Relaxed point defects in Mg2SeS (R-3m)

Each is one defect in a periodic cell, named by the atoms that it adds and removes. Nearby atoms may have rearranged, and its site needn't be the most stable one. Unless it was free, the lattice is the bulk crystal's, which may come from another functional.

S in place of one Mg atom (Mg23S13Se12, charge -3, atomic moments summing to 0.6 μB), loosely relaxed in r2SCAN+rVV10:
48
Lattice="-7.5277 2.1731 -6.1492 -1.8819 -7.6057 -6.1492 -9.4096 1.0865 6.1492" pbc="T T T"
Se -9.428 -5.427 -12.233
S -6.75 -6.103 -9.549
S -9.424 -3.151 -9.274
Mg -11.28 -2.247 -7.75
Mg -7.604 -2.244 -7.703
Mg -5.615 -5.329 -7.633
Se -14.996 -4.288 -6.286
Se -11.333 -4.349 -6.115
Se -7.518 -4.332 -6.108
Se -3.76 -4.327 -6.119
Se -9.478 -1.091 -6.133
Se -5.682 -1.05 -6.078
Mg -7.57 -6.496 -4.564
Mg -9.471 -3.326 -4.576
Mg -16.975 -3.121 -4.569
Mg -11.474 -0.033 -4.57
Mg -13.175 -3.323 -4.529
Mg -5.726 -3.256 -4.546
Mg -7.679 -0.022 -4.534
Mg -3.746 -6.558 -4.444
S -9.844 1.06 -3.222
S -5.638 -5.403 -3.106
S -7.665 -2.34 -3.086
S -11.344 -2.193 -3.068
S -3.839 -2.129 -3.055
S -12.995 -5.459 -3.02
S -9.415 -5.447 -3.013
S -14.983 -2.028 -3.019
S -13.255 1.115 -2.986
S -6.956 0.78 -2.44
Mg -11.265 -4.31 -1.575
Mg -7.558 -4.347 -1.622
Mg -1.941 -1.064 -1.558
Mg -13.15 -1.049 -1.579
Mg -9.162 -0.792 -1.641
Mg -15.097 2.178 -1.555
Mg -11.284 2.206 -1.61
Mg -5.747 -1.07 -1.542
Se -5.679 -3.267 -0.021
Se -9.426 -3.23 0.004
Se -11.273 -0.034 0.017
Se -3.824 0.04 -0.043
Se -7.614 -0.146 0.38
Mg -13.049 1.034 1.513
Mg -11.302 -2.163 1.662
Mg -9.39 1.116 1.655
Mg -7.586 -2.192 1.75
S -9.511 -1.109 3.227

Se in place of one Mg atom (Mg23S12Se13, charge +2), loosely relaxed in r2SCAN+rVV10:
48
Lattice="-7.5277 2.1731 -6.1492 -1.8819 -7.6057 -6.1492 -9.4096 1.0865 6.1492" pbc="T T T"
S -9.414 -3.237 -9.244
Mg -5.616 -5.482 -7.774
Mg -11.287 -2.11 -7.789
Mg -7.564 -2.109 -7.773
Se -9.418 -5.426 -7.581
Se -11.242 -4.378 -6.239
Se -7.613 -4.387 -6.228
Se -15.019 -4.339 -6.155
Se -3.807 -4.344 -6.141
Se -9.422 -1.09 -6.15
Se -5.673 -1.112 -6.142
Mg -3.765 -6.518 -4.57
Mg -16.952 -3.261 -4.564
Mg -11.342 -0.02 -4.605
Mg -7.535 0.013 -4.568
Mg -7.494 -6.536 -4.493
Mg -13.309 -3.194 -4.45
Mg -9.413 -3.207 -4.493
Mg -5.527 -3.182 -4.448
S -13.168 -5.413 -3.106
S -9.418 -5.427 -3.119
S -5.656 -5.404 -3.1
S -11.333 -2.189 -3.11
S -7.517 -2.184 -3.099
S -3.712 -2.135 -3.068
S -13.218 1.071 -3.111
S -9.438 1.081 -3.094
S -5.631 1.079 -3.097
S -15.104 -2.19 -3.023
Mg -9.461 -1.107 -1.662
Mg -11.346 2.154 -1.664
Mg -11.297 -4.341 -1.602
Mg -7.549 -4.348 -1.623
Mg -13.19 -1.088 -1.571
Mg -5.6 -1.099 -1.639
Mg -1.863 -1.067 -1.576
Mg -15.062 2.179 -1.603
Se -7.543 0.072 -0.085
Se -11.277 -6.503 -0.02
Se -5.675 -3.269 -0.015
Se -9.397 -3.214 -0.001
Se -11.282 0.017 -0.042
Se -3.783 0.005 -0.002
Mg -11.288 -2.123 1.54
Mg -13.139 1.082 1.541
Mg -7.546 -2.307 1.696
Mg -9.456 1.068 1.653
S -9.399 -1.082 3.04

Se in place of one Mg atom (Mg23S12Se13, charge -2), loosely relaxed in r2SCAN+rVV10:
48
Lattice="-7.5277 2.1731 -6.1492 -1.8819 -7.6057 -6.1492 -9.4096 1.0865 6.1492" pbc="T T T"
S -9.272 -2.967 -9.264
Mg -5.625 -5.396 -7.706
Mg -11.198 -2.228 -7.733
Mg -7.493 -2.179 -7.712
Se -15.074 -4.296 -6.129
Se -11.323 -4.309 -6.096
Se -7.465 -4.309 -6.103
Se -9.358 -1.024 -6.071
Mg -11.415 -0.067 -4.688
Mg -7.524 -6.499 -4.599
Mg -3.625 -6.372 -4.562
Mg -9.39 -3.271 -4.599
Mg -7.336 -0.001 -4.602
Mg -13.144 -3.294 -4.534
Mg -5.651 -3.272 -4.529
Mg -16.932 -3.246 -4.435
S -5.594 -5.454 -3.051
S -9.323 -5.384 -3.089
S -11.339 -2.276 -3.054
S -15.007 -2.142 -3.062
S -7.526 -2.126 -3.051
S -13.292 1.093 -3.053
S -5.321 1.081 -3.11
S -13.091 -5.452 -3.034
S -3.792 -2.18 -2.985
Se -8.298 1.654 -2.956
S -10.198 0.675 -2.765
Mg -11.254 -4.354 -1.62
Mg -7.497 -4.32 -1.621
Mg -13.123 -1.064 -1.621
Mg -1.859 -1.066 -1.574
Mg -5.652 -0.966 -1.584
Mg -15.045 2.208 -1.622
Mg -9.368 -1.192 -1.457
Mg -11.378 2.295 -1.435
Se -11.198 -6.465 -0.077
Se -9.384 -3.286 0.014
Se -5.649 -3.261 -0.031
Se -13.142 -3.224 -0.004
Se -15.004 0.001 -0.007
Se -7.514 -0.059 0.067
Se -11.343 -0.025 0.149
Se -3.681 0.02 0.081
Mg -7.55 -2.137 1.621
Mg -9.339 1.128 1.568
Mg -11.27 -2.082 1.658
Mg -13.087 1.071 1.66
S -9.394 -1.004 3.121

Se in place of one Mg atom (Mg23S12Se13, charge -4), relaxed in r2SCAN+rVV10:
48
Lattice="-7.5277 2.1731 -6.1492 -1.8819 -7.6057 -6.1492 -9.4096 1.0865 6.1492" pbc="T T T"
S -9.107 -2.612 -9.667
Se -9.964 -4.967 -8.217
Mg -10.926 -2.614 -7.852
Mg -5.743 -5.494 -7.67
Mg -7.596 -2.272 -7.742
Se -9.431 -1.186 -6.252
Se -3.779 -4.339 -6.155
Se -5.692 -1.079 -6.177
Se -15.149 -4.297 -6.098
Se -7.566 2.153 -6.121
Se -7.433 -4.342 -5.997
Se -11.549 -4.211 -5.666
Mg -11.547 -0.19 -4.667
Mg -7.539 -6.581 -4.561
Mg -9.407 -3.277 -4.553
Mg -17.045 -3.298 -4.453
Mg -5.594 -3.294 -4.51
Mg -13.382 -3.252 -4.364
Mg -7.529 0.054 -4.435
Mg -3.523 -6.558 -4.319
S -9.75 0.559 -3.413
S -7.489 -2.186 -3.109
S -3.79 -2.149 -3.105
S -13.277 1.037 -3.088
S -5.488 0.982 -3.148
S -5.621 -5.517 -3.02
S -9.357 -5.413 -3.024
S -11.403 -2.248 -2.962
S -15.109 -2.142 -3.027
S -13.23 -5.483 -2.934
Mg -9.377 -1.101 -1.651
Mg -10.522 2.178 -1.668
Mg -11.33 -4.356 -1.565
Mg -7.494 -4.394 -1.61
Mg -13.204 -1.056 -1.592
Mg -1.948 -1.14 -1.586
Mg -5.66 -1.028 -1.583
Mg -15.014 2.181 -1.587
Se -5.713 -3.293 -0.075
Se -9.368 -3.229 -0.145
Se -11.32 0.194 -0.097
Se -7.557 -0.045 0.042
Se -3.769 -0.031 0.038
Mg -11.25 -1.817 1.37
Mg -7.583 -2.13 1.574
Mg -13.166 1.106 1.594
Mg -9.328 1.15 1.632
S -9.38 -0.88 3.098

Se in place of one Mg atom (Mg23S12Se13, charge +1, atomic moments summing to 0.7 μB), loosely relaxed in r2SCAN+rVV10:
48
Lattice="-7.5277 2.1731 -6.1492 -1.8819 -7.6057 -6.1492 -9.4096 1.0865 6.1492" pbc="T T T"
S -9.404 -3.241 -9.242
Mg -5.633 -5.505 -7.802
Mg -7.563 -2.122 -7.789
Mg -11.293 -2.153 -7.738
Se -9.376 -5.446 -7.588
Se -7.619 -4.394 -6.239
Se -15.073 -4.334 -6.193
Se -5.677 -1.145 -6.175
Se -3.815 -4.349 -6.148
Se -11.44 -4.247 -6.06
Se -9.413 -1.078 -6.147
Mg -3.763 -6.521 -4.558
Mg -16.948 -3.304 -4.552
Mg -11.337 -0.012 -4.588
Mg -7.5 0.017 -4.553
Mg -7.502 -6.536 -4.492
Mg -13.277 -3.221 -4.5
Mg -9.47 -3.219 -4.523
Mg -5.531 -3.186 -4.452
S -5.473 0.972 -3.224
S -13.157 -5.437 -3.063
S -9.412 -5.418 -3.111
S -5.656 -5.4 -3.107
S -15.084 -2.204 -3.056
S -7.531 -2.187 -3.112
S -3.7 -2.186 -3.063
S -11.327 -2.149 -3.068
S -13.21 1.083 -3.097
S -9.442 1.085 -3.088
Mg -9.452 -1.099 -1.656
Mg -5.595 -1.074 -1.667
Mg -11.299 -4.339 -1.604
Mg -7.542 -4.342 -1.619
Mg -13.186 -1.09 -1.583
Mg -1.876 -1.069 -1.582
Mg -15.071 2.178 -1.601
Mg -11.308 2.191 -1.614
Se -7.549 0.095 -0.088
Se -11.294 -6.508 -0.013
Se -9.403 -3.223 0
Se -5.701 -3.199 -0.021
Se -11.286 0.013 -0.028
Se -3.785 0.007 0.009
Mg -13.111 1.07 1.519
Mg -11.289 -2.146 1.555
Mg -9.456 1.13 1.627
Mg -7.543 -2.288 1.689
S -9.39 -1.072 3.034

Se in place of one Mg atom (Mg23S12Se13, charge -1, atomic moments summing to 0.7 μB), loosely relaxed in r2SCAN+rVV10:
48
Lattice="-7.5277 2.1731 -6.1492 -1.8819 -7.6057 -6.1492 -9.4096 1.0865 6.1492" pbc="T T T"
Se -9.414 -5.433 -12.219
S -9.391 -3.073 -9.299
Mg -11.25 -2.223 -7.748
Mg -7.555 -2.223 -7.746
Mg -5.581 -5.348 -7.644
Se -15.104 -4.293 -6.119
Se -11.326 -4.304 -6.096
Se -7.487 -4.304 -6.105
Se -9.417 -1.055 -6.122
Mg -7.454 -0.17 -4.697
Mg -7.524 -6.472 -4.586
Mg -9.405 -3.296 -4.594
Mg -11.395 -0.044 -4.615
Mg -3.767 -6.452 -4.489
Mg -13.144 -3.279 -4.534
Mg -5.666 -3.275 -4.543
Mg -16.952 -3.218 -4.452
S -9.386 -5.419 -3.051
S -5.653 -5.38 -3.052
S -11.287 -2.179 -3.055
S -15.01 -2.121 -3.064
S -13.241 1.122 -3.071
S -13.079 -5.438 -3.036
S -7.554 -2.17 -3.048
S -3.778 -2.163 -3.039
S -9.972 1.143 -2.973
S -5.213 1.144 -3.049
Se -7.707 1.305 -2.648
Mg -11.266 -4.351 -1.576
Mg -7.534 -4.316 -1.602
Mg -13.134 -1.062 -1.626
Mg -9.43 -1.112 -1.569
Mg -1.888 -1.058 -1.583
Mg -5.609 -1.04 -1.587
Mg -15.075 2.195 -1.591
Mg -11.392 2.325 -1.431
Se -9.402 -3.255 0.005
Se -5.654 -3.255 -0.014
Se -13.137 -3.231 0.01
Se -7.527 -0.06 0.049
Se -15.003 0 -0.009
Se -11.291 0.002 0.04
Se -3.739 0.023 0.036
Mg -7.543 -2.181 1.634
Mg -11.276 -2.112 1.627
Mg -13.074 1.061 1.601
Mg -9.366 1.144 1.58
S -9.405 -1.039 3.114

Se in place of one Mg atom (Mg23S12Se13, charge -3, atomic moments summing to 0.6 μB), relaxed in r2SCAN+rVV10:
48
Lattice="-7.5277 2.1731 -6.1492 -1.8819 -7.6057 -6.1492 -9.4096 1.0865 6.1492" pbc="T T T"
S -8.598 -2.731 -9.577
Se -10.187 -4.359 -8.541
Mg -5.739 -5.468 -7.714
Mg -11.338 -2.282 -7.687
Mg -7.413 -2.197 -7.608
Se -15.035 -4.375 -6.164
Se -9.408 -1.159 -6.197
Se -7.492 -4.355 -6.095
Se -3.744 -4.406 -6.087
Se -7.533 2.151 -6.101
Se -11.49 -4.346 -5.783
Mg -3.873 -6.652 -4.558
Mg -7.61 -6.548 -4.581
Mg -16.848 -3.378 -4.578
Mg -9.418 -3.31 -4.579
Mg -5.662 -3.318 -4.553
Mg -11.43 -0.154 -4.593
Mg -7.555 0.039 -4.455
Mg -13.235 -3.293 -4.391
S -9.676 0.701 -3.236
S -5.83 -5.47 -3.081
S -3.769 -2.258 -3.056
S -7.485 -2.173 -3.125
S -5.549 1.004 -3.127
S -13.207 1.059 -3.059
S -9.414 -5.422 -3.037
S -11.309 -2.261 -2.998
S -14.895 -2.176 -3.013
S -13.239 -5.51 -2.931
Mg -10.992 2.206 -1.653
Mg -11.304 -4.382 -1.568
Mg -7.545 -4.365 -1.639
Mg -1.891 -1.151 -1.572
Mg -13.128 -1.091 -1.584
Mg -9.369 -1.107 -1.622
Mg -5.711 -1.043 -1.605
Mg -15.014 2.185 -1.587
Se -9.333 -3.239 -0.155
Se -5.68 -3.286 -0.034
Se -3.809 -0.062 0.001
Se -15.02 0.007 0.023
Se -7.55 -0.02 0.015
Se -11.313 0.051 -0.003
Mg -11.307 -2.015 1.49
Mg -7.599 -2.136 1.611
Mg -9.362 1.091 1.641
Mg -13.16 1.078 1.653
S -9.338 -0.897 3.122

Mg in place of one S atom (Mg25S11Se12, charge +2), loosely relaxed in r2SCAN+rVV10:
48
Lattice="-7.5277 2.1731 -6.1492 -1.8819 -7.6057 -6.1492 -9.4096 1.0865 6.1492" pbc="T T T"
S -9.401 -3.269 -9.179
Mg -9.409 -5.434 -7.74
Mg -5.666 -5.443 -7.739
Mg -7.546 -2.189 -7.739
Mg -11.27 -2.143 -7.739
Se -15.053 -4.354 -6.177
Se -9.402 -0.954 -6.231
Se -3.814 -4.385 -6.146
Se -13.166 -1.083 -6.136
Se -5.702 -1.113 -6.144
Se -11.207 -4.387 -5.978
Se -7.584 -4.378 -5.957
Mg -7.067 -6.75 -4.579
Mg -16.921 -3.251 -4.558
Mg -13.184 -3.258 -4.55
Mg -9.376 -2.742 -4.58
Mg -3.679 -6.532 -4.545
Mg -5.621 -3.247 -4.506
Mg -11.304 -0.008 -4.524
Mg -7.496 0.08 -4.545
Mg -9.421 -5.439 -4.133
S -13.177 -5.434 -3.097
S -15.083 -2.192 -3.054
S -11.298 -2.162 -3.073
S -3.757 -2.17 -3.098
S -13.168 1.073 -3.072
S -5.595 -5.461 -3.01
S -7.525 -2.115 -3.01
S -9.397 1.094 -3.042
S -5.648 1.097 -3.029
Mg -1.81 -1.046 -1.68
Mg -11.335 -4.3 -1.568
Mg -7.509 -4.337 -1.57
Mg -13.259 -1.138 -1.625
Mg -9.423 -1.07 -1.567
Mg -5.607 -1.084 -1.589
Mg -15.038 2.111 -1.567
Mg -11.283 2.153 -1.565
Se -11.426 -0.079 -0.089
Se -3.645 -0.06 -0.081
Se -11.23 -6.483 -0.041
Se -9.414 -3.255 -0.028
Se -7.522 0.09 0.171
Mg -9.856 0.825 1.503
Mg -11.339 -2.249 1.594
Mg -7.53 -2.186 1.6
Mg -13.26 1.082 1.594
S -9.412 -1.091 3.052

Mg in place of one S atom (Mg25S11Se12, charge +4), relaxed in r2SCAN+rVV10:
48
Lattice="-7.5277 2.1731 -6.1492 -1.8819 -7.6057 -6.1492 -9.4096 1.0865 6.1492" pbc="T T T"
S -9.395 -3.263 -9.189
Mg -9.436 -5.447 -7.921
Mg -5.636 -5.481 -7.769
Mg -7.564 -2.145 -7.768
Mg -11.237 -2.1 -7.741
Se -15.069 -4.341 -6.194
Se -9.382 -0.941 -6.235
Se -3.898 -4.356 -6.079
Se -5.72 -1.199 -6.078
Se -11.32 -4.353 -6.043
Se -13.087 -1.036 -6.048
Se -7.549 -4.356 -5.865
Mg -9.477 -5.464 -4.961
Mg -3.668 -6.531 -4.559
Mg -16.918 -3.25 -4.568
Mg -7.488 0.09 -4.559
Mg -6.961 -6.747 -4.528
Mg -13.222 -3.24 -4.514
Mg -9.315 -2.648 -4.525
Mg -11.267 0.013 -4.507
Mg -5.604 -3.236 -4.373
S -13.132 -5.411 -3.09
S -11.268 -2.229 -3.058
S -3.717 -2.148 -3.07
S -13.207 1.129 -3.056
S -9.415 1.082 -3.075
S -15.104 -2.204 -3.025
S -5.64 1.1 -3.037
S -5.613 -5.429 -2.944
S -7.504 -2.144 -2.939
Mg -1.794 -1.037 -1.663
Mg -13.303 -1.162 -1.614
Mg -9.455 -1.088 -1.565
Mg -5.552 -1.077 -1.592
Mg -11.315 2.133 -1.566
Mg -11.492 -4.203 -1.414
Mg -7.316 -4.226 -1.375
Mg -15.031 1.926 -1.415
Se -11.207 -6.472 -0.09
Se -11.483 -0.112 -0.132
Se -3.624 -0.048 -0.086
Se -9.41 -3.275 -0.046
Se -7.547 -0.016 0.115
Mg -9.976 0.752 1.523
Mg -11.346 -2.253 1.587
Mg -7.534 -2.228 1.637
Mg -13.267 1.077 1.587
S -9.369 -1.069 3.062

Mg in place of one S atom (Mg25S11Se12, charge -2), relaxed in r2SCAN+rVV10:
48
Lattice="-7.5277 2.1731 -6.1492 -1.8819 -7.6057 -6.1492 -9.4096 1.0865 6.1492" pbc="T T T"
S -9.372 -3.333 -9.223
Mg -7.531 -2.255 -7.751
Mg -9.431 -5.446 -7.688
Mg -5.719 -5.396 -7.75
Mg -11.239 -2.202 -7.718
Se -15.05 -4.335 -6.187
Se -11.272 -4.364 -6.093
Se -7.504 -4.336 -6.136
Se -9.413 -1.064 -6.137
Mg -3.678 -6.539 -4.553
Mg -13.17 -3.267 -4.577
Mg -16.906 -3.242 -4.605
Mg -5.622 -3.247 -4.564
Mg -7.503 0.082 -4.551
Mg -11.338 -0.028 -4.547
Mg -7.253 -6.618 -4.386
Mg -9.361 -2.976 -4.387
Mg -9.434 -5.45 -3.499
S -13.423 -5.438 -3.056
S -5.403 -5.42 -3.079
S -15.051 -2.168 -3.106
S -3.762 -2.174 -3.088
S -11.367 -2.057 -3.069
S -7.396 -1.972 -3.074
S -13.109 0.961 -3.069
S -9.411 1.084 -3.059
S -5.693 1.153 -3.076
Mg -11.297 -4.366 -1.802
Mg -7.529 -4.351 -1.83
Mg -15.069 2.177 -1.796
Mg -13.18 -1.092 -1.616
Mg -9.38 -1.072 -1.558
Mg -1.876 -1.085 -1.615
Mg -5.646 -1.026 -1.566
Mg -11.265 2.188 -1.561
Se -5.669 -3.274 -0.061
Se -11.282 -6.515 -0.029
Se -13.148 -3.281 -0.049
Se -9.394 -3.264 -0.042
Se -15.059 0.031 -0.049
Se -11.32 -0.018 0.014
Se -3.745 -0.016 0.01
Se -7.532 0.029 0.064
Mg -11.303 -2.26 1.576
Mg -7.535 -2.166 1.57
Mg -13.255 1.116 1.58
Mg -9.7 0.927 1.778
S -9.536 -1.299 3.09

Mg in place of one S atom (Mg25S11Se12, charge +3, atomic moments summing to 0.3 μB), loosely relaxed in r2SCAN+rVV10:
48
Lattice="-7.5277 2.1731 -6.1492 -1.8819 -7.6057 -6.1492 -9.4096 1.0865 6.1492" pbc="T T T"
S -9.399 -3.271 -9.185
Mg -5.659 -5.457 -7.751
Mg -9.417 -5.438 -7.8
Mg -7.555 -2.174 -7.751
Mg -11.251 -2.124 -7.743
Se -15.066 -4.347 -6.197
Se -9.39 -0.953 -6.228
Se -3.855 -4.37 -6.111
Se -5.711 -1.155 -6.111
Se -13.124 -1.058 -6.093
Se -11.243 -4.374 -5.999
Se -7.577 -4.374 -5.938
Mg -3.67 -6.533 -4.552
Mg -9.43 -5.444 -4.561
Mg -16.92 -3.25 -4.562
Mg -7.492 0.087 -4.551
Mg -7.009 -6.765 -4.545
Mg -13.205 -3.252 -4.536
Mg -5.623 -3.247 -4.451
Mg -9.362 -2.687 -4.545
Mg -11.283 0.004 -4.512
S -13.165 -5.424 -3.093
S -11.291 -2.185 -3.062
S -3.745 -2.163 -3.087
S -13.182 1.091 -3.061
S -9.403 1.09 -3.054
S -5.609 -5.443 -2.982
S -15.093 -2.196 -3.046
S -7.518 -2.136 -2.981
S -5.649 1.1 -3.036
Mg -1.81 -1.046 -1.672
Mg -13.278 -1.148 -1.62
Mg -9.433 -1.075 -1.562
Mg -5.582 -1.077 -1.594
Mg -11.292 2.146 -1.561
Mg -7.392 -4.269 -1.467
Mg -11.435 -4.241 -1.495
Mg -15.035 1.995 -1.495
Se -11.211 -6.473 -0.079
Se -11.446 -0.09 -0.101
Se -3.638 -0.051 -0.078
Se -9.415 -3.269 -0.048
Se -7.527 0.055 0.152
Mg -9.912 0.794 1.524
Mg -11.342 -2.252 1.592
Mg -7.536 -2.205 1.613
Mg -13.265 1.08 1.591
S -9.397 -1.085 3.058

Mg in place of one S atom (Mg25S11Se12, charge +1, atomic moments summing to 0.3 μB), loosely relaxed in r2SCAN+rVV10:
48
Lattice="-7.5277 2.1731 -6.1492 -1.8819 -7.6057 -6.1492 -9.4096 1.0865 6.1492" pbc="T T T"
S -9.397 -3.274 -9.189
Mg -9.414 -5.436 -7.72
Mg -5.678 -5.437 -7.719
Mg -11.279 -2.168 -7.741
Mg -7.547 -2.201 -7.719
Se -3.787 -4.385 -6.16
Se -15.048 -4.348 -6.169
Se -5.69 -1.088 -6.16
Se -9.413 -0.994 -6.207
Se -13.172 -1.087 -6.147
Se -11.257 -4.395 -6.03
Se -7.591 -4.385 -5.964
Mg -3.687 -6.528 -4.557
Mg -16.925 -3.254 -4.569
Mg -7.496 0.071 -4.557
Mg -13.182 -3.257 -4.547
Mg -5.626 -3.249 -4.53
Mg -9.441 -2.784 -4.503
Mg -11.308 -0.01 -4.531
Mg -9.353 -5.397 -3.981
S -13.19 -5.441 -3.091
S -3.757 -2.17 -3.099
S -11.354 -2.093 -3.062
S -13.136 0.991 -3.063
S -9.39 1.098 -3.063
S -5.573 -5.45 -3.026
S -15.1 -2.2 -3.048
S -7.503 -2.099 -3.025
S -5.649 1.104 -3.04
Mg -11.256 -4.285 -1.663
Mg -1.827 -1.056 -1.659
Mg -14.986 2.173 -1.666
Mg -7.514 -4.337 -1.59
Mg -13.257 -1.135 -1.617
Mg -9.408 -1.064 -1.561
Mg -5.633 -1.079 -1.592
Mg -11.271 2.161 -1.561
Se -11.228 -6.483 -0.066
Se -11.414 -0.072 -0.069
Se -3.684 -0.05 -0.058
Se -9.407 -3.253 -0.02
Se -7.551 0.051 0.117
Mg -9.8 0.856 1.51
Mg -11.325 -2.237 1.595
Mg -7.529 -2.184 1.602
Mg -5.254 0.818 1.643
Mg -13.243 1.088 1.595
S -9.425 -1.103 3.059

Mg in place of one S atom (Mg25S11Se12, charge -1, atomic moments summing to 0.3 μB), loosely relaxed in r2SCAN+rVV10:
48
Lattice="-7.5277 2.1731 -6.1492 -1.8819 -7.6057 -6.1492 -9.4096 1.0865 6.1492" pbc="T T T"
S -9.383 -3.308 -9.217
Mg -9.425 -5.442 -7.694
Mg -5.706 -5.417 -7.732
Mg -11.266 -2.204 -7.74
Mg -7.543 -2.234 -7.732
Se -15.032 -4.338 -6.162
Se -9.414 -1.048 -6.165
Se -11.295 -4.372 -6.105
Se -7.556 -4.364 -6.051
Mg -3.685 -6.531 -4.567
Mg -13.17 -3.263 -4.56
Mg -16.917 -3.249 -4.595
Mg -11.313 -0.014 -4.555
Mg -7.499 0.073 -4.565
Mg -5.635 -3.255 -4.55
Mg -7.264 -6.715 -4.435
Mg -9.448 -2.936 -4.435
Mg -9.403 -5.432 -3.535
S -13.316 -5.435 -3.069
S -5.486 -5.432 -3.077
S -15.079 -2.187 -3.07
S -3.762 -2.174 -3.087
S -11.38 -2.041 -3.07
S -7.447 -2.035 -3.076
S -13.101 0.943 -3.07
S -9.392 1.097 -3.083
S -5.675 1.133 -3.068
Mg -11.26 -4.268 -1.744
Mg -7.521 -4.344 -1.699
Mg -14.97 2.158 -1.742
Mg -13.213 -1.11 -1.608
Mg -9.388 -1.073 -1.577
Mg -1.853 -1.072 -1.636
Mg -5.659 -1.049 -1.59
Mg -11.269 2.182 -1.578
Se -11.247 -6.494 -0.078
Se -13.166 -3.284 -0.032
Se -5.659 -3.267 -0.042
Se -9.389 -3.245 -0.014
Se -15.072 0.016 -0.031
Se -11.345 -0.033 -0.015
Se -7.55 0.011 0.047
Se -3.731 -0.026 -0.016
Mg -11.301 -2.237 1.599
Mg -7.53 -2.168 1.59
Mg -9.697 0.923 1.63
Mg -13.233 1.107 1.6
S -9.483 -1.211 3.08

Mg in place of one Se atom (Mg25S12Se11, charge +4), loosely relaxed in r2SCAN+rVV10:
48
Lattice="-7.5277 2.1731 -6.1492 -1.8819 -7.6057 -6.1492 -9.4096 1.0865 6.1492" pbc="T T T"
S -9.383 -3.32 -9.244
Mg -5.741 -5.369 -7.788
Mg -9.39 -5.481 -7.7
Mg -11.309 -2.173 -7.659
Mg -7.474 -2.197 -7.743
Mg -3.234 -6.67 -6.681
Se -7.515 -4.382 -6.152
Se -5.68 -1.058 -6.168
Se -9.31 -0.988 -6.192
Se -15.126 -4.389 -6.058
Se -11.287 -4.35 -6.113
Se -3.749 -4.374 -6.115
Mg -9.351 -3.229 -4.671
Mg -13.148 -3.178 -4.617
Mg -11.223 0.031 -4.588
Mg -7.506 -6.521 -4.527
Mg -5.742 -3.321 -4.532
Mg -7.491 -0.214 -4.387
Mg -16.75 -3.218 -4.348
Mg -3.964 -6.436 -3.968
S -3.864 -2.263 -3.163
S -11.243 -2.021 -3.186
S -9.355 -5.533 -3.058
S -5.629 1.048 -3.102
S -13.051 1.076 -3.103
S -9.309 1.082 -3.088
S -7.59 -2.259 -3.043
S -14.943 -2.166 -3.041
S -12.947 -5.523 -2.882
S -5.762 -5.409 -2.936
Mg -10.93 -4.008 -2.057
Mg -2.013 -1.472 -1.962
Mg -5.683 -1.158 -1.655
Mg -14.841 2.036 -1.745
Mg -9.38 -1.057 -1.561
Mg -13.089 -1.04 -1.606
Mg -7.529 -4.372 -1.505
Mg -11.322 2.13 -1.482
Se -9.493 -3.449 0.006
Se -5.621 -3.223 0.001
Se -7.451 -0.056 -0.003
Se -3.553 0.007 0.011
Se -11.253 -0.031 0.059
Mg -13.241 0.997 1.534
Mg -11.256 -2.244 1.564
Mg -7.452 -2.189 1.6
Mg -9.301 1.031 1.572
S -9.338 -1.136 3.061

Mg in place of one Se atom (Mg25S12Se11, charge -2), relaxed in r2SCAN+rVV10:
48
Lattice="-7.5277 2.1731 -6.1492 -1.8819 -7.6057 -6.1492 -9.4096 1.0865 6.1492" pbc="T T T"
S -9.387 -3.153 -9.039
Mg -5.567 -5.462 -7.692
Mg -9.414 -5.44 -7.716
Mg -11.251 -2.11 -7.692
Mg -7.511 -2.099 -7.689
Se -15.165 -4.324 -6.208
Se -11.316 -4.308 -6.156
Se -7.496 -4.336 -6.162
Se -9.377 -0.993 -6.103
Mg -7.471 -6.518 -4.598
Mg -13.248 -3.263 -4.617
Mg -5.622 -3.251 -4.571
Mg -9.375 -3.22 -4.602
Mg -11.25 0.019 -4.505
Mg -3.649 -6.475 -4.407
Mg -7.428 0.074 -4.424
Mg -17.036 -3.32 -4.341
S -13.274 -5.398 -3.27
S -9.369 -5.411 -3.234
S -5.62 -5.432 -3.064
S -15.073 -2.185 -3.095
S -11.302 -2.194 -3.097
S -7.509 -2.155 -3.067
S -3.741 -2.165 -3.067
S -13.195 1.082 -3.095
S -5.538 1.045 -2.892
S -9.446 1.062 -2.927
Mg -1.775 -1.037 -1.82
Mg -11.381 -4.42 -1.749
Mg -7.564 -4.369 -1.658
Mg -15.172 2.124 -1.742
Mg -13.191 -1.103 -1.591
Mg -9.433 -1.132 -1.562
Mg -11.344 2.165 -1.56
Mg -5.567 -1.09 -1.544
Se -9.437 -3.359 -0.058
Mg -11.295 -6.513 -0.005
Se -5.642 -3.264 -0.006
Se -13.2 -3.213 -0.006
Se -15.022 -0.052 -0.006
Se -11.315 -0.02 0.001
Se -7.497 -0.042 -0.004
Se -3.649 -0.026 0.046
Mg -11.303 -2.256 1.529
Mg -7.56 -2.24 1.531
Mg -13.242 1.111 1.529
Mg -9.398 1.088 1.555
S -9.425 -1.2 2.878
